Relaxed structures from a DFT study of C at the Σ5 (310)[001] symmetric tilt grain boundary in fcc Rh

They can include metastable forms and reference structures, such as a clean host or a free molecule. Learned potentials proposed many of the starting structures, and made any amorphous part.

A periodic cell (CRh152), relaxed in r2SCAN with the first 24 atoms held:
153
Lattice="7.6012 6.0093 0 -7.6012 6.0093 0 0 0 23.541" pbc="T T T"
Rh -1.9 2.79 0.584
Rh 1.9 2.79 0.584
Rh -1.9 8.799 0.584
Rh 1.9 8.799 0.584
Rh 0 0.885 0.99
Rh -3.801 6.894 0.99
Rh 0 6.894 0.99
Rh 3.801 6.894 0.99
Rh -5.701 5.105 1.767
Rh -1.9 5.105 1.767
Rh 1.9 5.105 1.767
Rh 5.701 5.105 1.767
Rh -1.9 2.1 21.774
Rh 1.9 2.1 21.774
Rh -1.9 8.109 21.774
Rh 1.9 8.109 21.774
Rh -3.8 3.89 22.551
Rh 0 3.889 22.551
Rh 3.8 3.89 22.551
Rh 0 9.899 22.551
Rh -5.701 5.795 22.957
Rh -1.9 5.795 22.957
Rh 1.9 5.794 22.957
Rh 5.701 5.795 22.957
Rh -3.801 3.298 2.258
Rh 0 3.298 2.258
Rh 3.802 3.297 2.26
Rh 0 9.304 2.265
Rh -5.698 7.509 2.845
Rh -1.9 7.51 2.848
Rh 1.902 7.509 2.849
Rh 5.701 7.509 2.845
Rh -3.8 5.692 3.476
Rh -0.001 5.694 3.475
Rh 3.799 5.692 3.475
Rh -0.001 11.701 3.477
Rh -1.9 3.888 4.098
Rh 1.898 3.887 4.098
Rh -1.901 9.896 4.103
Rh 1.899 9.896 4.103
Rh 0 2.093 4.664
Rh -3.8 8.102 4.676
Rh 0 8.098 4.679
Rh 3.8 8.102 4.676
Rh -5.7 6.309 5.248
Rh 5.699 6.309 5.248
Rh -1.902 6.308 5.254
Rh 1.9 6.307 5.253
Rh -3.803 4.496 5.872
Rh -0.002 4.5 5.869
Rh 3.799 4.497 5.872
Rh -0.002 10.505 5.876
Rh -1.903 2.691 6.487
Rh 1.897 2.691 6.487
Rh -1.901 8.691 6.494
Rh 1.896 8.691 6.494
Rh -0.004 0.915 7.054
Rh -3.8 6.903 7.064
Rh -0.004 6.9 7.076
Rh 3.793 6.903 7.065
Rh -5.7 5.107 7.644
Rh -1.894 5.105 7.644
Rh 1.887 5.105 7.644
Rh 5.694 5.107 7.644
Rh -3.803 3.303 8.265
Rh -0.003 3.302 8.274
Rh 3.797 3.302 8.265
Rh -0.002 9.282 8.28
Rh -5.687 7.51 8.87
Rh -1.899 7.485 8.909
Rh 1.89 7.485 8.909
Rh 5.678 7.51 8.869
Rh -0.003 11.671 9.387
Rh -3.8 5.701 9.462
Rh -0.003 5.69 9.512
Rh 3.793 5.701 9.46
Rh -1.923 3.891 9.994
Rh 1.916 3.891 9.993
Rh -1.926 9.876 9.983
Rh 1.918 9.876 9.983
Rh -3.799 8.115 10.758
Rh -0.002 8.102 10.79
Rh 3.795 8.115 10.757
Rh -0.004 2.234 10.852
Rh -5.623 6.195 11.207
Rh -1.922 6.203 11.188
Rh 1.916 6.203 11.188
Rh 5.615 6.194 11.207
C -0.005 0.321 11.263
Rh -1.944 3.243 12.372
Rh 1.939 3.243 12.371
Rh -1.908 9.229 12.354
Rh 1.901 9.229 12.354
Rh -3.802 5.127 12.818
Rh -0.006 5.131 12.761
Rh 3.791 5.128 12.819
Rh -0.004 11.145 12.841
Rh -1.899 6.916 13.542
Rh 1.89 6.915 13.542
Rh -5.664 6.939 13.586
Rh 5.657 6.938 13.586
Rh -0.003 2.729 14.038
Rh -3.788 8.73 14.067
Rh -0.003 8.688 14.058
Rh 3.781 8.73 14.067
Rh -1.901 4.51 14.645
Rh 1.893 4.51 14.645
Rh 5.706 4.51 14.641
Rh 1.887 10.519 14.64
Rh -0.003 0.34 15.273
Rh -3.791 6.325 15.278
Rh -0.002 6.309 15.269
Rh 3.786 6.325 15.278
Rh -1.901 2.129 15.902
Rh 1.901 2.129 15.902
Rh -1.894 8.128 15.895
Rh 1.893 8.127 15.895
Rh -3.806 3.916 16.475
Rh -0.002 3.917 16.474
Rh 3.803 3.916 16.475
Rh -0.002 9.926 16.466
Rh -5.706 5.709 17.045
Rh 1.897 5.704 17.05
Rh 5.7 5.709 17.046
Rh -1.902 5.703 17.05
Rh -0.002 1.51 17.674
Rh -3.801 7.517 17.669
Rh -0.002 7.512 17.668
Rh 3.797 7.516 17.669
Rh -1.903 3.316 18.294
Rh 1.9 3.316 18.294
Rh -1.9 9.323 18.287
Rh 1.898 9.324 18.287
Rh -3.804 5.106 18.864
Rh -0.002 5.105 18.87
Rh 3.8 5.106 18.864
Rh -0.002 11.113 18.863
Rh -5.705 6.9 19.438
Rh -1.905 6.899 19.439
Rh 1.898 6.899 19.439
Rh 5.699 6.899 19.438
Rh -0.002 2.697 20.068
Rh -3.802 8.705 20.067
Rh -0.002 8.704 20.064
Rh 3.799 8.705 20.067
Rh -5.701 4.509 20.692
Rh -1.902 4.51 20.697
Rh 1.901 4.51 20.696
Rh 5.702 4.508 20.693
Rh 0 0.295 21.277
Rh -3.802 6.306 21.28
Rh 0 6.306 21.279
Rh 3.801 6.306 21.28

A periodic cell (CRh152), relaxed in r2SCAN with the first 24 atoms held:
153
Lattice="7.6012 6.0093 0 -7.6012 6.0093 0 0 0 23.541" pbc="T T T"
Rh -1.9 2.79 0.584
Rh 1.9 2.79 0.584
Rh -1.9 8.799 0.584
Rh 1.9 8.799 0.584
Rh 0 0.885 0.99
Rh -3.801 6.894 0.99
Rh 0 6.894 0.99
Rh 3.801 6.894 0.99
Rh -5.701 5.105 1.767
Rh -1.9 5.105 1.767
Rh 1.9 5.105 1.767
Rh 5.701 5.105 1.767
Rh -1.9 2.1 21.774
Rh 1.9 2.1 21.774
Rh -1.9 8.109 21.774
Rh 1.9 8.109 21.774
Rh -3.8 3.89 22.551
Rh 0 3.889 22.551
Rh 3.8 3.89 22.551
Rh 0 9.899 22.551
Rh -5.701 5.795 22.957
Rh -1.9 5.795 22.957
Rh 1.9 5.794 22.957
Rh 5.701 5.795 22.957
Rh -3.8 3.296 2.262
Rh 0 3.296 2.264
Rh 3.801 3.296 2.262
Rh 0 9.305 2.261
Rh -5.699 7.509 2.848
Rh -1.899 7.507 2.849
Rh 1.901 7.508 2.848
Rh 5.702 7.508 2.849
Rh -3.8 5.691 3.477
Rh -0.001 5.69 3.479
Rh 3.798 5.691 3.477
Rh -0.001 11.701 3.477
Rh -1.901 3.884 4.105
Rh 1.9 3.884 4.106
Rh -1.903 9.893 4.101
Rh 1.901 9.893 4.101
Rh 0 2.087 4.679
Rh -3.8 8.097 4.678
Rh 0 8.096 4.677
Rh 3.8 8.097 4.678
Rh -5.698 6.305 5.254
Rh -1.901 6.304 5.256
Rh 1.899 6.304 5.256
Rh 5.696 6.305 5.255
Rh -3.803 4.491 5.877
Rh -0.002 4.491 5.877
Rh 3.799 4.491 5.877
Rh -0.002 10.509 5.854
Rh -1.903 2.678 6.497
Rh 1.898 2.678 6.498
Rh -1.9 8.691 6.495
Rh 1.894 8.691 6.494
Rh -0.004 0.886 7.074
Rh -3.805 6.898 7.072
Rh -0.004 6.901 7.075
Rh 3.797 6.898 7.071
Rh -5.711 5.097 7.643
Rh -1.902 5.098 7.65
Rh 1.896 5.098 7.65
Rh 5.704 5.097 7.644
Rh -3.806 3.289 8.271
Rh -0.003 3.284 8.277
Rh 3.8 3.289 8.271
Rh -0.003 9.308 8.273
Rh -5.71 7.479 8.908
Rh -1.903 7.487 8.896
Rh 1.894 7.486 8.897
Rh 5.701 7.48 8.908
Rh -3.816 5.686 9.475
Rh -0.004 5.668 9.473
Rh 3.809 5.687 9.475
Rh -0.004 11.696 9.498
Rh -1.91 3.869 9.985
Rh 1.901 3.868 9.984
Rh -1.902 9.889 9.977
Rh 1.894 9.889 9.975
Rh -0.002 2.09 10.79
Rh -3.812 8.105 10.767
Rh 3.807 8.106 10.768
Rh -0.003 8.054 10.875
Rh -1.953 6.174 11.14
Rh 1.946 6.173 11.14
Rh -5.696 6.196 11.185
Rh 5.689 6.197 11.185
Rh -1.957 9.31 12.344
Rh 1.951 9.312 12.343
Rh -1.904 3.234 12.356
Rh 1.898 3.234 12.355
C -0.004 7.176 12.648
Rh -0.005 5.144 12.725
Rh -3.794 5.155 12.804
Rh 3.782 5.154 12.804
Rh -0.007 11.192 12.766
Rh -5.703 6.93 13.539
Rh 5.693 6.93 13.54
Rh -1.905 6.951 13.509
Rh 1.896 6.95 13.508
Rh -0.002 8.758 14.023
Rh -0.003 2.706 14.055
Rh -3.81 8.735 14.053
Rh 3.803 8.734 14.053
Rh -5.711 4.523 14.643
Rh -1.905 4.512 14.642
Rh 1.896 4.512 14.642
Rh 5.703 4.522 14.642
Rh -0.003 0.312 15.267
Rh -3.81 6.333 15.268
Rh -0.003 6.323 15.303
Rh 3.805 6.332 15.268
Rh -1.898 2.128 15.887
Rh 1.896 2.128 15.887
Rh -1.907 8.139 15.894
Rh 1.903 8.139 15.894
Rh -3.802 3.925 16.464
Rh -0.002 3.922 16.462
Rh 3.798 3.925 16.465
Rh -0.003 9.931 16.477
Rh -1.907 5.714 17.04
Rh 1.899 5.713 17.041
Rh -5.712 5.713 17.052
Rh 5.705 5.712 17.052
Rh -0.003 1.515 17.665
Rh -3.803 7.519 17.661
Rh -0.003 7.522 17.665
Rh 3.798 7.52 17.66
Rh -1.904 3.318 18.285
Rh 1.901 3.318 18.285
Rh -1.903 9.329 18.286
Rh 1.901 9.328 18.286
Rh -3.804 5.109 18.86
Rh -0.003 5.107 18.861
Rh 3.798 5.11 18.86
Rh -0.003 11.124 18.867
Rh -5.703 6.905 19.438
Rh -1.905 6.903 19.436
Rh 1.897 6.902 19.436
Rh 5.696 6.905 19.438
Rh -0.002 2.699 20.064
Rh -3.803 8.709 20.064
Rh -0.001 8.707 20.063
Rh 3.799 8.708 20.065
Rh -5.702 4.51 20.693
Rh -1.901 4.511 20.692
Rh 1.9 4.511 20.692
Rh 5.7 4.51 20.693
Rh -0.001 0.295 21.276
Rh -3.801 6.306 21.277
Rh -0.001 6.306 21.276
Rh 3.8 6.307 21.277

A periodic cell (CRh152), relaxed in r2SCAN with the first 24 atoms held:
153
Lattice="7.6012 6.0093 0 -7.6012 6.0093 0 0 0 23.541" pbc="T T T"
Rh -1.9 2.79 0.584
Rh 1.9 2.79 0.584
Rh -1.9 8.799 0.584
Rh 1.9 8.799 0.584
Rh 0 0.885 0.99
Rh -3.801 6.894 0.99
Rh 0 6.894 0.99
Rh 3.801 6.894 0.99
Rh -5.701 5.105 1.767
Rh -1.9 5.105 1.767
Rh 1.9 5.105 1.767
Rh 5.701 5.105 1.767
Rh -1.9 2.1 21.774
Rh 1.9 2.1 21.774
Rh -1.9 8.109 21.774
Rh 1.9 8.109 21.774
Rh -3.8 3.89 22.551
Rh 0 3.889 22.551
Rh 3.8 3.89 22.551
Rh 0 9.899 22.551
Rh -5.701 5.795 22.957
Rh -1.9 5.795 22.957
Rh 1.9 5.794 22.957
Rh 5.701 5.795 22.957
Rh -3.8 3.292 2.261
Rh 0 3.291 2.262
Rh 3.801 3.291 2.262
Rh 0 9.302 2.262
Rh -5.7 7.503 2.847
Rh -1.899 7.503 2.847
Rh 1.902 7.506 2.842
Rh 5.702 7.503 2.846
Rh -3.803 5.684 3.477
Rh -0.001 5.685 3.474
Rh 3.799 5.685 3.474
Rh 0.001 11.693 3.477
Rh -1.902 3.877 4.1
Rh 1.899 3.874 4.1
Rh -1.901 9.886 4.1
Rh 1.9 9.885 4.102
Rh 0 2.077 4.676
Rh -3.801 8.086 4.676
Rh -0.001 8.088 4.676
Rh 3.801 8.088 4.676
Rh 1.9 6.298 5.24
Rh -5.702 6.292 5.255
Rh -1.904 6.295 5.251
Rh 5.702 6.295 5.251
Rh -3.804 4.478 5.872
Rh -0.004 4.486 5.862
Rh 3.8 4.485 5.862
Rh -0.001 10.488 5.871
Rh -1.907 2.663 6.491
Rh 1.897 2.675 6.492
Rh -1.9 8.672 6.491
Rh 1.897 8.672 6.493
Rh -0.007 0.873 7.075
Rh -3.801 6.883 7.075
Rh -0.005 6.887 7.068
Rh 3.797 6.887 7.069
Rh -1.904 5.087 7.64
Rh 1.897 5.09 7.628
Rh 5.697 5.087 7.639
Rh -5.704 5.078 7.654
Rh -0.025 3.297 8.241
Rh 3.819 3.297 8.24
Rh -3.802 3.264 8.268
Rh -0.005 9.272 8.269
Rh -5.707 7.452 8.849
Rh -1.916 7.459 8.912
Rh 1.896 7.457 8.906
Rh 5.707 7.459 8.912
Rh -3.786 5.62 9.476
Rh -0.007 5.683 9.479
Rh 3.8 5.682 9.48
Rh -0.023 11.628 9.475
Rh -1.899 3.858 9.979
Rh 1.896 3.937 9.956
Rh 1.896 9.842 9.963
Rh -1.91 9.867 9.979
C 1.898 2.047 10.811
Rh -0.105 2.067 10.832
Rh -3.702 8.078 10.834
Rh -0.012 8.084 10.797
Rh 3.807 8.083 10.797
Rh -5.706 6.093 11.236
Rh -1.893 6.154 11.188
Rh 1.896 6.2 11.192
Rh 5.686 6.154 11.188
Rh 1.896 9.257 12.346
Rh -1.919 3.273 12.368
Rh 1.897 3.315 12.393
Rh -1.888 9.282 12.368
Rh -3.797 5.14 12.814
Rh -0.007 5.166 12.815
Rh 3.796 5.167 12.816
Rh -0.016 11.149 12.813
Rh -1.904 6.949 13.53
Rh 1.897 6.939 13.546
Rh 5.697 6.948 13.53
Rh -5.704 6.947 13.571
Rh 0 8.747 14.047
Rh 3.793 8.747 14.046
Rh -0.01 2.753 14.07
Rh -3.798 8.761 14.07
Rh -5.704 4.535 14.636
Rh -1.905 4.542 14.649
Rh 5.698 4.543 14.65
Rh 1.897 4.551 14.691
Rh -0.005 0.343 15.266
Rh -3.801 6.353 15.267
Rh -0.005 6.354 15.269
Rh 3.8 6.354 15.269
Rh -1.902 2.143 15.889
Rh 1.899 2.149 15.899
Rh -1.9 8.152 15.889
Rh 1.899 8.152 15.889
Rh -3.803 3.934 16.468
Rh -0.004 3.939 16.478
Rh 3.8 3.938 16.478
Rh -0.001 9.944 16.468
Rh -5.704 5.725 17.042
Rh -1.905 5.727 17.047
Rh 5.7 5.727 17.047
Rh 1.897 5.737 17.069
Rh -0.003 1.523 17.667
Rh -3.803 7.532 17.667
Rh -0.005 7.535 17.667
Rh 3.801 7.535 17.667
Rh -1.903 3.329 18.289
Rh 1.899 3.33 18.294
Rh -1.901 9.339 18.289
Rh 1.899 9.337 18.286
Rh -3.804 5.117 18.863
Rh -0.004 5.119 18.869
Rh 3.799 5.12 18.869
Rh -0.001 11.127 18.863
Rh -5.705 6.91 19.436
Rh -1.904 6.91 19.438
Rh 1.897 6.911 19.44
Rh 5.698 6.91 19.438
Rh -0.002 2.704 20.066
Rh -3.802 8.713 20.066
Rh -0.001 8.714 20.068
Rh 3.798 8.714 20.067
Rh -5.701 4.515 20.692
Rh -1.901 4.515 20.693
Rh 1.9 4.515 20.696
Rh 5.701 4.515 20.693
Rh 0 0.301 21.278
Rh -3.801 6.31 21.277
Rh -0.001 6.311 21.282
Rh 3.8 6.312 21.282

A periodic cell (CRh152), relaxed in r2SCAN with the first 24 atoms held:
153
Lattice="7.6012 6.0093 0 -7.6012 6.0093 0 0 0 23.541" pbc="T T T"
Rh -1.9 2.79 0.584
Rh 1.9 2.79 0.584
Rh -1.9 8.799 0.584
Rh 1.9 8.799 0.584
Rh 0 0.885 0.99
Rh -3.801 6.894 0.99
Rh 0 6.894 0.99
Rh 3.801 6.894 0.99
Rh -5.701 5.105 1.767
Rh -1.9 5.105 1.767
Rh 1.9 5.105 1.767
Rh 5.701 5.105 1.767
Rh -1.9 2.1 21.774
Rh 1.9 2.1 21.774
Rh -1.9 8.109 21.774
Rh 1.9 8.109 21.774
Rh -3.8 3.89 22.551
Rh 0 3.889 22.551
Rh 3.8 3.89 22.551
Rh 0 9.899 22.551
Rh -5.701 5.795 22.957
Rh -1.9 5.795 22.957
Rh 1.9 5.794 22.957
Rh 5.701 5.795 22.957
Rh -3.802 3.296 2.261
Rh 0.001 3.291 2.265
Rh 3.802 3.295 2.262
Rh 0 9.304 2.265
Rh -5.699 7.506 2.847
Rh -1.9 7.507 2.849
Rh 1.902 7.508 2.849
Rh 5.701 7.506 2.847
Rh -3.803 5.69 3.478
Rh 0 5.692 3.474
Rh 3.802 5.69 3.478
Rh -0.001 11.698 3.481
Rh -1.904 3.884 4.099
Rh 1.904 3.884 4.099
Rh -1.901 9.892 4.104
Rh 1.899 9.893 4.104
Rh 0 2.088 4.678
Rh -3.798 8.095 4.679
Rh 0 8.097 4.681
Rh 3.798 8.094 4.679
Rh -5.702 6.303 5.261
Rh -1.899 6.306 5.253
Rh 1.898 6.306 5.253
Rh 5.7 6.303 5.26
Rh -3.802 4.493 5.875
Rh -0.002 4.493 5.857
Rh 3.799 4.492 5.875
Rh -0.001 10.498 5.885
Rh -1.918 2.69 6.475
Rh 1.912 2.69 6.475
Rh -1.902 8.681 6.499
Rh 1.896 8.681 6.498
Rh -0.004 0.873 7.058
Rh -3.801 6.891 7.069
Rh -0.005 6.893 7.079
Rh 3.793 6.892 7.069
Rh -5.692 5.073 7.65
Rh -1.898 5.096 7.65
Rh 1.892 5.096 7.649
Rh 5.685 5.072 7.649
Rh -3.796 3.292 8.273
Rh 3.79 3.291 8.274
Rh -0.002 3.359 8.287
Rh -0.002 9.281 8.274
Rh -5.621 7.481 8.936
Rh -1.909 7.476 8.912
Rh 1.9 7.476 8.912
Rh 5.613 7.481 8.936
C -0.004 1.507 9.127
Rh -3.791 5.674 9.494
Rh -0.003 5.7 9.515
Rh 3.786 5.674 9.493
Rh -0.004 11.566 9.591
Rh -1.927 3.912 10.027
Rh 1.92 3.913 10.027
Rh -1.932 9.863 9.992
Rh 1.925 9.863 9.992
Rh -3.804 8.099 10.818
Rh -0.002 8.113 10.79
Rh 3.799 8.099 10.819
Rh -0.005 2.069 11.032
Rh -5.633 6.134 11.225
Rh 5.625 6.133 11.226
Rh -1.905 6.218 11.199
Rh 1.899 6.218 11.199
Rh -1.937 3.262 12.378
Rh 1.929 3.261 12.378
Rh -1.905 9.25 12.361
Rh 1.898 9.25 12.361
Rh -3.793 5.139 12.815
Rh 3.78 5.139 12.814
Rh -0.006 5.15 12.773
Rh -0.006 11.156 12.774
Rh -5.706 6.939 13.544
Rh -1.904 6.934 13.547
Rh 1.894 6.934 13.547
Rh 5.697 6.94 13.544
Rh -0.004 2.735 14.039
Rh -0.004 8.741 14.044
Rh -3.798 8.736 14.058
Rh 3.79 8.737 14.058
Rh -5.71 4.527 14.638
Rh -1.899 4.527 14.648
Rh 1.89 4.526 14.648
Rh 5.702 4.527 14.637
Rh -0.003 0.331 15.26
Rh -3.804 6.338 15.268
Rh -0.003 6.339 15.265
Rh 3.798 6.339 15.267
Rh -1.898 2.134 15.889
Rh 1.895 2.134 15.89
Rh -1.899 8.142 15.891
Rh 1.896 8.141 15.892
Rh -3.804 3.926 16.469
Rh -0.002 3.927 16.477
Rh 3.8 3.926 16.468
Rh -0.002 9.935 16.465
Rh -5.705 5.717 17.042
Rh -1.904 5.717 17.046
Rh 1.898 5.717 17.045
Rh 5.699 5.717 17.042
Rh -0.003 1.515 17.664
Rh -3.804 7.525 17.663
Rh -0.002 7.524 17.666
Rh 3.799 7.524 17.663
Rh -1.903 3.322 18.288
Rh 1.9 3.322 18.288
Rh -1.902 9.331 18.286
Rh 1.899 9.331 18.285
Rh -3.804 5.112 18.863
Rh -0.002 5.113 18.864
Rh 3.799 5.112 18.862
Rh -0.002 11.121 18.861
Rh -5.705 6.905 19.435
Rh -1.905 6.906 19.437
Rh 1.898 6.906 19.437
Rh 5.698 6.905 19.435
Rh -0.002 2.7 20.064
Rh -3.803 8.709 20.065
Rh -0.002 8.71 20.064
Rh 3.799 8.71 20.065
Rh -5.702 4.512 20.692
Rh -1.901 4.513 20.692
Rh 1.901 4.513 20.692
Rh 5.701 4.512 20.692
Rh -0.001 0.299 21.277
Rh -3.802 6.308 21.278
Rh 0 6.307 21.276
Rh 3.8 6.309 21.278

A periodic cell (CRh152), relaxed in r2SCAN with the first 24 atoms held:
153
Lattice="7.6012 6.0093 0 -7.6012 6.0093 0 0 0 23.541" pbc="T T T"
Rh -1.9 2.79 0.584
Rh 1.9 2.79 0.584
Rh -1.9 8.799 0.584
Rh 1.9 8.799 0.584
Rh 0 0.885 0.99
Rh -3.801 6.894 0.99
Rh 0 6.894 0.99
Rh 3.801 6.894 0.99
Rh -5.701 5.105 1.767
Rh -1.9 5.105 1.767
Rh 1.9 5.105 1.767
Rh 5.701 5.105 1.767
Rh -1.9 2.1 21.774
Rh 1.9 2.1 21.774
Rh -1.9 8.109 21.774
Rh 1.9 8.109 21.774
Rh -3.8 3.89 22.551
Rh 0 3.889 22.551
Rh 3.8 3.89 22.551
Rh 0 9.899 22.551
Rh -5.701 5.795 22.957
Rh -1.9 5.795 22.957
Rh 1.9 5.794 22.957
Rh 5.701 5.795 22.957
Rh -3.801 3.295 2.261
Rh 0 3.295 2.264
Rh 3.801 3.296 2.261
Rh 0 9.305 2.264
Rh -1.898 1.499 2.848
Rh -5.701 7.509 2.848
Rh -1.899 7.508 2.846
Rh 1.901 7.508 2.846
Rh -3.804 5.693 3.476
Rh -0.001 5.693 3.472
Rh 3.802 5.694 3.476
Rh -0.001 11.702 3.479
Rh -1.905 3.886 4.099
Rh 1.903 3.886 4.099
Rh -1.901 9.894 4.102
Rh 1.898 9.894 4.102
Rh 0 2.089 4.681
Rh -3.803 8.099 4.679
Rh 0 8.099 4.675
Rh 3.802 8.099 4.679
Rh -1.906 6.309 5.25
Rh 1.904 6.309 5.25
Rh -5.702 6.303 5.253
Rh 5.7 6.302 5.253
Rh -3.809 4.494 5.875
Rh -0.002 4.516 5.857
Rh 3.805 4.493 5.874
Rh -0.002 10.502 5.877
Rh -1.917 2.681 6.492
Rh 1.911 2.681 6.492
Rh -1.894 8.69 6.494
Rh 1.888 8.691 6.495
Rh -0.004 0.876 7.082
Rh -3.806 6.905 7.074
Rh -0.004 6.898 7.069
Rh 3.798 6.904 7.074
Rh -1.92 5.115 7.626
Rh 1.912 5.115 7.626
Rh -5.709 5.099 7.654
Rh 5.701 5.098 7.653
Rh -0.004 3.252 8.184
Rh -3.81 3.293 8.265
Rh 3.804 3.293 8.265
Rh -0.003 9.301 8.283
Rh -5.693 7.463 8.911
Rh -1.899 7.487 8.915
Rh 1.89 7.488 8.915
Rh 5.682 7.463 8.91
Rh -3.797 5.703 9.484
Rh -0.003 5.735 9.515
Rh 3.789 5.701 9.485
Rh -0.004 11.691 9.502
Rh -1.99 3.895 10.046
Rh 1.982 3.896 10.046
Rh -1.912 9.892 9.993
Rh 1.904 9.893 9.993
C -0.004 3.785 10.078
Rh -3.806 8.108 10.782
Rh -0.002 8.139 10.799
Rh 3.803 8.107 10.783
Rh -0.004 2.027 10.951
Rh -5.677 6.181 11.189
Rh -1.93 6.238 11.212
Rh 1.922 6.239 11.212
Rh 5.67 6.18 11.189
Rh -1.952 3.244 12.414
Rh 1.945 3.242 12.414
Rh -1.91 9.237 12.359
Rh 1.903 9.237 12.359
Rh -3.818 5.141 12.806
Rh 3.805 5.141 12.804
Rh -0.007 5.151 12.815
Rh -0.006 11.14 12.767
Rh -5.703 6.923 13.541
Rh 5.694 6.923 13.54
Rh -1.908 6.926 13.56
Rh 1.899 6.926 13.561
Rh -0.004 2.727 14.038
Rh -0.004 8.726 14.045
Rh -3.79 8.73 14.074
Rh 3.783 8.73 14.074
Rh 5.706 4.515 14.637
Rh 1.886 10.524 14.638
Rh -1.908 4.523 14.658
Rh 1.899 4.523 14.658
Rh -0.003 0.322 15.258
Rh -3.807 6.329 15.273
Rh -0.003 6.335 15.276
Rh 3.802 6.329 15.272
Rh -1.897 2.124 15.89
Rh 1.896 2.124 15.89
Rh -1.898 8.135 15.9
Rh 1.896 8.135 15.9
Rh -3.806 3.92 16.474
Rh -0.002 3.92 16.472
Rh 3.802 3.92 16.474
Rh -0.002 9.928 16.468
Rh -5.708 5.71 17.044
Rh 5.701 5.71 17.044
Rh -1.905 5.712 17.053
Rh 1.898 5.712 17.052
Rh -0.003 1.508 17.664
Rh -3.805 7.519 17.667
Rh -0.002 7.518 17.674
Rh 3.8 7.519 17.667
Rh -1.902 3.317 18.287
Rh 1.899 3.317 18.287
Rh -1.901 9.326 18.29
Rh 1.899 9.326 18.29
Rh -3.805 5.108 18.865
Rh -0.003 5.109 18.865
Rh 3.799 5.108 18.865
Rh -0.002 11.116 18.864
Rh -5.705 6.902 19.436
Rh -1.906 6.902 19.441
Rh 1.899 6.903 19.441
Rh 5.698 6.901 19.436
Rh -0.002 2.696 20.064
Rh -3.803 8.707 20.066
Rh -0.001 8.707 20.067
Rh 3.8 8.707 20.066
Rh -5.701 4.51 20.693
Rh -1.901 4.51 20.693
Rh 1.901 4.511 20.693
Rh 5.7 4.51 20.693
Rh -0.001 0.296 21.277
Rh -3.802 6.308 21.28
Rh 0 6.306 21.278
Rh 3.8 6.308 21.279
